Relaxed surfaces of Cu4Te5Se (Pmmn)

Miller indices refer to the conventional cell with roughly a = 8.2 Å, b = 8.7 Å, c = 6.8 Å. A slab's termination, or an adsorbate's site, needn't be the most stable one. Unless it was free, the lattice is the bulk crystal's, which may come from another functional.

A (010) slab with H added as an adsorbate (8 Cu, 1 H, 2 Se and 10 Te atoms), relaxed in RPBE with the first 13 atoms held:
21
Lattice="6.8655 0 0 0 8.3232 0 0 0 22.9623" pbc="T T F"
Te 2.008 0.011 6.644
Te 2.008 4.15 6.644
Cu 0.915 6.242 7.801
Te 5.67 2.081 7.945
Cu 4.191 0.01 8.004
Cu 4.191 4.151 8.004
Se 5.364 6.242 8.143
Te 1.753 4.209 9.48
Te 1.753 8.276 9.48
Cu 0.191 2.081 10.193
Cu 6.675 6.242 10.269
Te 5.112 0.047 10.982
Te 5.112 4.115 10.982
Se 1.518 2.159 12.322
Cu 2.69 0.055 12.446
Cu 2.8 4.231 12.385
Te 1.254 6.271 12.494
Cu 5.994 2.31 12.746
Te 4.916 0.125 13.798
H 5.337 5.483 14.055
Te 4.619 3.96 14.254

A (010) slab with H added as an adsorbate (8 Cu, 1 H, 2 Se and 10 Te atoms), relaxed in RPBE with the first 13 atoms held:
21
Lattice="6.8655 0 0 0 8.3232 0 0 0 22.9623" pbc="T T F"
Te 2.008 0.011 6.644
Te 2.008 4.15 6.644
Cu 0.915 6.242 7.801
Te 5.67 2.081 7.945
Cu 4.191 0.01 8.004
Cu 4.191 4.151 8.004
Se 5.364 6.242 8.143
Te 1.753 4.209 9.48
Te 1.753 8.276 9.48
Cu 0.191 2.081 10.193
Cu 6.675 6.242 10.269
Te 5.112 0.047 10.982
Te 5.112 4.115 10.982
H 2.766 5.799 12.114
Se 1.453 2.158 12.36
Cu 2.686 4.17 12.544
Cu 2.688 0.148 12.607
Te 1.13 6.377 12.62
Cu 5.893 2.088 12.655
Te 4.899 4.193 13.852
Te 4.911 8.291 13.852

A (010) slab (8 Cu, 2 Se and 10 Te atoms), relaxed in RPBE with the first 13 atoms held:
20
Lattice="6.8655 0 0 0 8.3232 0 0 0 22.9623" pbc="T T F"
Te 2.008 0.011 6.644
Te 2.008 4.15 6.644
Cu 0.915 6.242 7.801
Te 5.67 2.081 7.945
Cu 4.191 0.01 8.004
Cu 4.191 4.151 8.004
Se 5.364 6.242 8.143
Te 1.753 4.209 9.48
Te 1.753 8.276 9.48
Cu 0.191 2.081 10.193
Cu 6.675 6.242 10.269
Te 5.112 0.047 10.982
Te 5.112 4.115 10.982
Se 1.497 2.078 12.317
Cu 2.664 4.169 12.486
Te 1.191 6.241 12.524
Cu 2.666 8.312 12.482
Cu 5.948 2.079 12.664
Te 4.854 4.168 13.82
Te 4.854 8.309 13.82

A (100) slab with H added as an adsorbate (16 Cu, 1 H, 4 Se and 20 Te atoms), relaxed in r2SCAN with the first 22 atoms held:
41
Lattice="6.7372 0 0 0 8.8113 0 0 0 30.405" pbc="T T F"
Te 5.34 0.776 6.105
Te 5.34 3.63 6.105
Cu 3.753 2.203 7.488
Te 5.596 6.608 7.664
Se 1.486 2.203 7.941
Cu 0.151 0.12 8.034
Cu 0.151 4.286 8.034
Te 1.773 5.225 9.841
Cu 4.126 6.608 9.76
Te 1.773 7.992 9.841
Cu 2.856 2.203 9.898
Te 5.141 0.821 10.04
Te 5.141 3.585 10.04
Se 5.383 6.608 11.818
Cu 0.046 4.521 11.941
Cu 0.046 8.696 11.941
Te 1.469 2.203 12.023
Cu 3.929 6.608 13.694
Te 1.669 5.224 13.919
Te 1.669 7.993 13.919
Te 5.068 0.818 13.986
Te 5.068 3.587 13.986
Cu 2.817 2.255 14.201
Cu 6.731 0.071 15.941
Te 5.293 6.533 15.894
Cu 6.63 4.248 16.006
Se 1.345 2.237 16.057
Te 1.667 5.274 17.818
Te 1.823 8.142 17.841
Cu 2.472 2.711 18.104
Te 5.006 3.22 18.103
Cu 4.028 6.631 18.081
Te 5.3 0.442 18.186
Cu 0.436 0.103 19.89
Cu 1.584 6.608 20.027
Cu 6.217 4.264 20.121
Te 1.33 2.455 20.343
Se 4.517 5.92 20.299
H 5.368 7.036 20.791
Te 1.023 5.082 21.999
Te 0.863 7.915 22.143

A (100) slab with H added as an adsorbate (16 Cu, 1 H, 4 Se and 20 Te atoms), relaxed in r2SCAN with the first 22 atoms held:
41
Lattice="6.7372 0 0 0 8.8113 0 0 0 30.405" pbc="T T F"
Te 5.34 0.776 6.105
Te 5.34 3.63 6.105
Cu 3.753 2.203 7.488
Te 5.596 6.608 7.664
Se 1.486 2.203 7.941
Cu 0.151 0.12 8.034
Cu 0.151 4.286 8.034
Te 1.773 5.225 9.841
Cu 4.126 6.608 9.76
Te 1.773 7.992 9.841
Cu 2.856 2.203 9.898
Te 5.141 0.821 10.04
Te 5.141 3.585 10.04
Se 5.383 6.608 11.818
Cu 0.046 4.521 11.941
Cu 0.046 8.696 11.941
Te 1.469 2.203 12.023
Cu 3.929 6.608 13.694
Te 1.669 5.224 13.919
Te 1.669 7.993 13.919
Te 5.068 0.818 13.986
Te 5.068 3.587 13.986
Cu 2.82 2.203 14.198
Te 5.33 6.608 15.905
Cu 6.685 0.148 15.963
Cu 6.685 4.257 15.963
Se 1.401 2.203 16.085
Te 1.795 5.181 17.805
Te 1.795 8.036 17.805
Te 5.156 0.829 18.143
Cu 2.755 2.203 18.101
Te 5.156 3.576 18.143
Cu 4.028 6.608 18.086
Cu 0.173 4.512 19.944
Cu 2.27 6.608 19.939
Se 5.538 6.608 19.921
Cu 0.173 8.705 19.944
Te 1.423 2.203 20.289
H 4.769 6.608 21.182
Te 1.708 5.165 21.942
Te 1.708 8.051 21.942

A (100) slab with H added as an adsorbate (16 Cu, 1 H, 4 Se and 20 Te atoms), relaxed in r2SCAN with the first 22 atoms held:
41
Lattice="6.7372 0 0 0 8.8113 0 0 0 30.405" pbc="T T F"
Te 5.34 0.776 6.105
Te 5.34 3.63 6.105
Cu 3.753 2.203 7.488
Te 5.596 6.608 7.664
Se 1.486 2.203 7.941
Cu 0.151 0.12 8.034
Cu 0.151 4.286 8.034
Te 1.773 5.225 9.841
Cu 4.126 6.608 9.76
Te 1.773 7.992 9.841
Cu 2.856 2.203 9.898
Te 5.141 0.821 10.04
Te 5.141 3.585 10.04
Se 5.383 6.608 11.818
Cu 0.046 4.521 11.941
Cu 0.046 8.696 11.941
Te 1.469 2.203 12.023
Cu 3.929 6.608 13.694
Te 1.669 5.224 13.919
Te 1.669 7.993 13.919
Te 5.068 0.818 13.986
Te 5.068 3.587 13.986
Cu 2.81 2.196 14.209
Te 5.25 6.609 15.929
Cu 6.713 0.082 15.967
Cu 6.67 4.29 15.962
Se 1.346 2.188 16.072
Te 1.647 5.139 17.81
Te 1.641 7.905 17.881
Te 5.01 0.825 18.036
Cu 2.718 2.152 18.036
Te 5.04 3.62 18.126
Cu 3.946 6.666 18.164
Cu 6.62 8.6 19.841
Cu 0.074 4.651 19.882
Te 1.123 2.081 20.056
Se 5.289 6.635 20.148
Cu 3.067 7.034 20.748
H 2.911 4.079 21.543
Te 1.621 8.771 21.81
Te 1.685 5.164 21.861

A (100) slab (16 Cu, 4 Se and 20 Te atoms), relaxed in r2SCAN with the first 22 atoms held:
40
Lattice="6.7372 0 0 0 8.8113 0 0 0 30.405" pbc="T T F"
Te 5.34 0.776 6.105
Te 5.34 3.63 6.105
Cu 3.753 2.203 7.488
Te 5.596 6.608 7.664
Se 1.486 2.203 7.941
Cu 0.151 0.12 8.034
Cu 0.151 4.286 8.034
Te 1.773 5.225 9.841
Cu 4.126 6.608 9.76
Te 1.773 7.992 9.841
Cu 2.856 2.203 9.898
Te 5.141 0.821 10.04
Te 5.141 3.585 10.04
Se 5.383 6.608 11.818
Cu 0.046 4.521 11.941
Cu 0.046 8.696 11.941
Te 1.469 2.203 12.023
Cu 3.929 6.608 13.694
Te 1.669 5.224 13.919
Te 1.669 7.993 13.919
Te 5.068 0.818 13.986
Te 5.068 3.587 13.986
Cu 2.804 2.203 14.215
Te 5.265 6.609 15.886
Cu 6.694 0.112 15.972
Cu 6.694 4.294 15.972
Se 1.356 2.203 16.093
Te 1.604 5.229 17.872
Te 1.603 7.989 17.872
Cu 3.885 6.61 18.022
Te 4.977 0.819 18.072
Cu 2.633 2.2 18.143
Te 4.977 3.59 18.072
Cu 6.609 4.523 19.883
Cu 6.608 8.696 19.883
Se 5.274 6.61 19.962
Te 1.164 2.204 20.238
Cu 3.027 6.61 20.475
Te 1.407 5.188 21.824
Te 1.407 8.032 21.824

A (100) slab with S added as an adsorbate (16 Cu, 1 S, 4 Se and 20 Te atoms), relaxed in r2SCAN with the first 22 atoms held:
41
Lattice="6.7372 0 0 0 8.8113 0 0 0 30.405" pbc="T T F"
Te 5.34 0.776 6.105
Te 5.34 3.63 6.105
Cu 3.753 2.203 7.488
Te 5.596 6.608 7.664
Se 1.486 2.203 7.941
Cu 0.151 0.12 8.034
Cu 0.151 4.286 8.034
Te 1.773 5.225 9.841
Cu 4.126 6.608 9.76
Te 1.773 7.992 9.841
Cu 2.856 2.203 9.898
Te 5.141 0.821 10.04
Te 5.141 3.585 10.04
Se 5.383 6.608 11.818
Cu 0.046 4.521 11.941
Cu 0.046 8.696 11.941
Te 1.469 2.203 12.023
Cu 3.929 6.608 13.694
Te 1.669 5.224 13.919
Te 1.669 7.993 13.919
Te 5.068 0.818 13.986
Te 5.068 3.587 13.986
Cu 2.809 2.203 14.21
Te 5.28 6.608 15.883
Cu 6.732 0.081 15.958
Cu 6.732 4.324 15.958
Se 1.342 2.203 16.085
Te 4.976 0.802 17.953
Cu 2.663 2.203 18.038
Te 4.976 3.604 17.953
Te 1.554 5.198 18.017
Cu 3.827 6.608 17.958
Te 1.554 8.018 18.017
Se 5.042 6.608 20.01
Cu 6.253 4.408 20.063
Cu 6.253 8.809 20.063
Cu 2.707 6.608 20.276
Te 2.39 2.203 20.527
S 0 2.203 20.841
Te 1.207 5.225 21.836
Te 1.207 7.992 21.836

A (100) slab with S added as an adsorbate (16 Cu, 1 S, 4 Se and 20 Te atoms), relaxed in r2SCAN with the first 22 atoms held:
41
Lattice="6.7372 0 0 0 8.8113 0 0 0 30.405" pbc="T T F"
Te 5.34 0.776 6.105
Te 5.34 3.63 6.105
Cu 3.753 2.203 7.488
Te 5.596 6.608 7.664
Se 1.486 2.203 7.941
Cu 0.151 0.12 8.034
Cu 0.151 4.286 8.034
Te 1.773 5.225 9.841
Cu 4.126 6.608 9.76
Te 1.773 7.992 9.841
Cu 2.856 2.203 9.898
Te 5.141 0.821 10.04
Te 5.141 3.585 10.04
Se 5.383 6.608 11.818
Cu 0.046 4.521 11.941
Cu 0.046 8.696 11.941
Te 1.469 2.203 12.023
Cu 3.929 6.608 13.694
Te 1.669 5.224 13.919
Te 1.669 7.993 13.919
Te 5.068 0.818 13.986
Te 5.068 3.587 13.986
Cu 2.802 2.204 14.218
Cu 6.733 4.301 15.95
Te 5.303 6.602 15.873
Cu 6.733 0.097 15.95
Se 1.382 2.202 16.13
Cu 3.868 6.593 17.94
Te 4.994 0.796 17.954
Te 5.002 3.589 17.964
Te 1.581 5.19 18.004
Te 1.583 8.023 18.006
Cu 2.595 2.214 18.177
Cu 6.335 4.555 19.971
Se 5.048 6.603 20.019
Cu 6.343 8.645 19.955
Cu 2.691 6.604 20.171
S 2.4 2.204 20.37
Te 0.097 2.19 21.026
Te 1.302 5.208 21.809
Te 1.278 7.973 21.816

A (100) slab with S added as an adsorbate (16 Cu, 1 S, 4 Se and 20 Te atoms), relaxed in r2SCAN with the first 22 atoms held:
41
Lattice="6.7372 0 0 0 8.8113 0 0 0 30.405" pbc="T T F"
Te 5.34 0.776 6.105
Te 5.34 3.63 6.105
Cu 3.753 2.203 7.488
Te 5.596 6.608 7.664
Se 1.486 2.203 7.941
Cu 0.151 0.12 8.034
Cu 0.151 4.286 8.034
Te 1.773 5.225 9.841
Cu 4.126 6.608 9.76
Te 1.773 7.992 9.841
Cu 2.856 2.203 9.898
Te 5.141 0.821 10.04
Te 5.141 3.585 10.04
Se 5.383 6.608 11.818
Cu 0.046 4.521 11.941
Cu 0.046 8.696 11.941
Te 1.469 2.203 12.023
Cu 3.929 6.608 13.694
Te 1.669 5.224 13.919
Te 1.669 7.993 13.919
Te 5.068 0.818 13.986
Te 5.068 3.587 13.986
Cu 2.825 2.193 14.196
Cu 6.732 0.135 15.932
Te 5.352 6.633 15.911
Cu 0.002 4.311 15.961
Se 1.372 2.214 16.061
Te 4.992 0.982 17.929
Te 1.995 5.278 17.851
Cu 2.495 1.713 18.1
Te 1.488 8.05 18.052
Te 5.442 3.712 18.229
Cu 4.381 6.585 18.237
Cu 6.099 8.303 19.67
Cu 0.406 4.686 19.975
Cu 2.674 6.424 20.104
Te 1.793 2.454 20.449
Se 5.197 6.281 20.422
S 0.292 0.684 21.357
Te 2.273 8.111 22.003
Te 1.489 5.47 22.225

A (100) slab with S added as an adsorbate (16 Cu, 1 S, 4 Se and 20 Te atoms), relaxed in r2SCAN with the first 22 atoms held:
41
Lattice="6.7372 0 0 0 8.8113 0 0 0 30.405" pbc="T T F"
Te 5.34 0.776 6.105
Te 5.34 3.63 6.105
Cu 3.753 2.203 7.488
Te 5.596 6.608 7.664
Se 1.486 2.203 7.941
Cu 0.151 0.12 8.034
Cu 0.151 4.286 8.034
Te 1.773 5.225 9.841
Cu 4.126 6.608 9.76
Te 1.773 7.992 9.841
Cu 2.856 2.203 9.898
Te 5.141 0.821 10.04
Te 5.141 3.585 10.04
Se 5.383 6.608 11.818
Cu 0.046 4.521 11.941
Cu 0.046 8.696 11.941
Te 1.469 2.203 12.023
Cu 3.929 6.608 13.694
Te 1.669 5.224 13.919
Te 1.669 7.993 13.919
Te 5.068 0.818 13.986
Te 5.068 3.587 13.986
Cu 2.818 2.202 14.204
Te 5.317 6.61 15.883
Cu 6.71 0.105 15.968
Cu 6.712 4.3 15.965
Se 1.344 2.198 16.055
Te 1.683 5.208 17.931
Cu 2.715 2.197 18.003
Cu 3.994 6.593 18.026
Te 1.698 7.999 17.951
Te 5.035 0.81 18.071
Te 5.026 3.601 18.067
Cu 6.602 4.602 19.925
Cu 6.608 8.615 19.938
Te 1.069 2.203 20.035
Se 5.215 6.607 20.078
Cu 2.806 6.621 20.228
S 2.553 2.312 21.816
Te 1.445 5.182 21.882
Te 1.422 7.996 21.898

A (100) slab (32 Cu, 8 Se and 40 Te atoms), relaxed in r2SCAN with the first 40 atoms held:
80
Lattice="8.8113 0 0 0 13.4744 0 0 0 28.5273" pbc="T T F"
Cu 2.203 3.91 11.172
Cu 2.203 10.647 11.172
Te 0.819 1.648 11.279
Te 3.586 1.648 11.279
Te 5.225 5.089 11.304
Te 7.992 5.089 11.304
Te 0.819 8.385 11.279
Te 3.586 8.385 11.279
Te 5.225 11.826 11.304
Te 7.992 11.826 11.304
Cu 6.608 2.827 11.41
Cu 6.608 9.565 11.41
Cu 4.493 0.04 13.312
Cu 8.724 0.04 13.312
Se 6.608 1.409 13.312
Te 2.203 5.308 13.312
Cu 4.493 6.777 13.312
Cu 8.724 6.777 13.312
Se 6.608 8.146 13.312
Te 2.203 12.046 13.312
Cu 6.608 2.827 15.215
Cu 6.608 9.565 15.215
Te 0.819 1.648 15.346
Te 3.586 1.648 15.346
Te 5.225 5.089 15.321
Te 7.992 5.089 15.321
Te 0.819 8.385 15.346
Te 3.586 8.385 15.346
Te 5.225 11.826 15.321
Te 7.992 11.826 15.321
Cu 2.203 3.91 15.453
Cu 2.203 10.647 15.453
Te 6.608 1.429 17.355
Se 2.203 5.328 17.355
Cu 0.087 6.697 17.355
Cu 4.319 6.697 17.355
Te 6.608 8.166 17.355
Se 2.203 12.065 17.355
Cu 0.087 13.435 17.355
Cu 4.319 13.435 17.355
Te 3.933 1.373 7.145
Te 4.848 5.419 7.077
Te 0.472 8.11 7.145
Te 8.369 12.156 7.077
Te 1.229 2.06 7.225
Te 7.559 4.701 7.175
Te 3.177 8.797 7.225
Te 5.658 11.438 7.175
Cu 5.668 3.176 7.938
Cu 7.549 9.914 7.938
Cu 3.088 3.632 8.036
Cu 1.317 10.369 8.036
Cu 0.282 0.306 9.076
Cu 8.701 6.324 9.066
Cu 4.123 7.044 9.076
Cu 4.516 13.061 9.066
Te 6.602 1.311 9.317
Se 2.198 5.404 9.279
Te 6.615 8.048 9.317
Se 2.208 12.141 9.279
Te 0.821 1.765 19.267
Te 3.572 1.776 19.265
Te 5.238 4.945 19.313
Te 7.992 4.958 19.315
Te 0.834 8.513 19.265
Te 3.584 8.502 19.267
Te 5.225 11.695 19.315
Te 7.979 11.682 19.313
Cu 2.2 4.076 19.383
Cu 2.205 10.813 19.383
Cu 6.608 2.672 19.613
Cu 6.609 9.409 19.613
Cu 8.714 0.04 20.971
Cu 4.503 0.057 20.971
Cu 4.503 6.777 20.971
Cu 8.714 6.794 20.971
Se 6.612 1.132 21.369
Te 2.2 5.6 21.407
Se 6.605 7.869 21.369
Te 2.206 12.337 21.407

A (010) slab (16 Cu, 4 Se and 20 Te atoms), relaxed in r2SCAN:
40
Lattice="6.7372 0 0 0 8.0848 0 0 0 31.7084" pbc="T T F"
Te 4.734 4.083 7.818
Te 4.734 8.044 7.818
Cu 5.747 2.021 9.045
Cu 2.583 0.011 9.175
Cu 2.583 4.032 9.175
Te 1.139 6.064 9.188
Se 1.386 2.021 9.329
Te 4.883 4.066 10.607
Te 4.883 8.062 10.607
Cu 0.079 2.021 11.447
Cu 6.548 6.064 11.488
Te 1.55 4.109 12.246
Te 1.55 8.018 12.246
Cu 3.839 4.155 13.549
Cu 3.839 7.972 13.549
Te 5.245 2.021 13.585
Se 5.247 6.064 13.602
Te 1.603 4.07 15.013
Te 1.603 8.057 15.013
Cu 6.669 6.064 15.787
Cu 0.068 2.021 15.921
Te 5.135 0.028 16.696
Te 5.135 4.015 16.696
Se 1.49 2.021 18.107
Te 1.492 6.064 18.123
Cu 2.898 0.113 18.159
Cu 2.898 3.93 18.159
Te 5.187 0.067 19.462
Te 5.187 3.976 19.462
Cu 0.189 2.021 20.22
Cu 6.658 6.064 20.261
Te 1.854 0.023 21.101
Te 1.854 4.019 21.101
Se 5.351 6.064 22.379
Te 5.598 2.021 22.52
Cu 4.154 4.053 22.533
Cu 4.154 8.074 22.533
Cu 0.991 6.064 22.664
Te 2.003 0.041 23.89
Te 2.003 4.001 23.89

A (201) slab (24 Cu, 6 Se and 30 Te atoms), relaxed in r2SCAN with the first 20 atoms held:
60
Lattice="8.8113 0 0 0 15.7138 0 0 0 22.984" pbc="T T F"
Te 0.819 3.037 10.596
Te 3.586 3.037 10.596
Te 0.819 10.881 10.617
Te 3.586 10.881 10.617
Se 2.203 7.226 10.767
Te 2.203 15.066 10.757
Cu 6.608 11.96 11.112
Cu 6.608 3.981 11.315
Cu 4.493 0.612 11.512
Cu 8.724 0.612 11.512
Cu 0.087 8.4 11.472
Cu 4.319 8.4 11.472
Cu 2.203 5.031 11.669
Cu 2.203 12.766 11.872
Se 6.608 1.786 12.217
Te 6.608 9.66 12.227
Te 5.225 5.975 12.388
Te 7.992 5.975 12.388
Te 5.225 13.844 12.367
Te 7.992 13.844 12.367
Te 0.149 4.671 6.689
Te 4.124 12.526 6.813
Te 2.838 5.226 7.033
Se 1.998 1.563 7.143
Te 2.242 9.37 7.058
Te 1.426 13.057 7.079
Cu 3.748 2.986 8.048
Cu 8.756 2.503 8.079
Cu 7.24 6.037 8.051
Cu 4.516 10.366 8.121
Cu 0.331 10.887 8.085
Cu 5.933 13.706 8.321
Cu 1.913 15.257 8.262
Cu 2.354 7.282 8.449
Te 6.371 3.745 8.622
Te 5.433 7.934 8.744
Te 8.265 8.237 8.709
Se 6.76 11.568 8.659
Te 7.782 0.08 8.79
Te 4.996 0.254 8.796
Te 3.378 1.078 14.24
Te 3.815 8.758 14.188
Te 1.03 8.932 14.194
Te 0.546 0.775 14.275
Se 2.051 13.158 14.325
Te 2.44 5.266 14.362
Cu 6.457 1.73 14.535
Cu 6.899 9.469 14.722
Cu 2.878 11.02 14.663
Cu 1.572 2.975 14.933
Cu 5.064 6.025 14.936
Cu 0.056 6.509 14.905
Cu 8.48 13.839 14.899
Cu 4.296 14.36 14.863
Se 6.813 7.449 15.841
Te 7.385 11.669 15.905
Te 6.569 15.355 15.926
Te 5.974 3.786 15.951
Te 4.687 12.2 16.171
Te 8.662 4.341 16.295

A (021) slab (24 Cu, 6 Se and 30 Te atoms), relaxed in r2SCAN with the first 24 atoms held:
60
Lattice="8.0848 0 0 0 16.0996 0 0 0 25.8336" pbc="T T F"
Te 4.055 9.53 10.817
Te 8.073 9.53 10.817
Te 0.012 5.753 11.329
Te 4.03 5.753 11.329
Se 2.021 2.438 11.844
Te 6.064 2.421 11.855
Cu 0.119 1.251 12.621
Cu 3.924 1.251 12.621
Te 0.012 14.7 12.7
Te 4.03 14.7 12.7
Cu 6.064 12.858 12.822
Cu 2.021 4.741 12.866
Cu 6.064 4.903 12.968
Cu 2.021 12.887 13.011
Te 4.055 11.044 13.133
Te 8.073 11.044 13.133
Cu 4.161 8.394 13.213
Cu 7.966 8.394 13.213
Te 2.021 7.224 13.978
Se 6.064 7.207 13.989
Te 4.055 3.891 14.504
Te 8.073 3.891 14.504
Te 0.012 0.115 15.016
Te 4.03 0.115 15.016
Te 4.583 15.044 7.237
Te 7.544 15.044 7.237
Te 6.064 8.299 8.165
Se 2.021 8.218 8.251
Te 0.015 4.365 8.907
Te 4.027 4.365 8.907
Cu 0.084 7.113 9.072
Cu 3.958 7.113 9.072
Te 4.106 0.916 9.171
Te 8.021 0.916 9.171
Cu 6.064 2.677 9.241
Cu 4.168 13.703 9.283
Cu 7.959 13.703 9.283
Cu 2.021 2.676 9.405
Cu 2.021 10.25 9.463
Cu 6.064 10.469 9.546
Te 2.021 12.759 10.115
Se 6.064 12.745 10.271
Se 2.021 12.999 15.563
Te 6.064 12.986 15.718
Cu 2.021 15.275 16.287
Cu 6.064 6.969 16.428
Cu 6.064 15.494 16.37
Cu 2.021 6.968 16.593
Cu 0.125 12.041 16.551
Cu 3.917 12.041 16.551
Te 0.064 8.728 16.663
Te 3.978 8.728 16.663
Cu 4.127 2.532 16.762
Cu 8.001 2.532 16.762
Te 4.057 5.28 16.927
Te 8.07 5.28 16.927
Se 6.064 1.427 17.582
Te 2.021 1.346 17.669
Te 0.54 10.7 18.596
Te 3.502 10.7 18.596
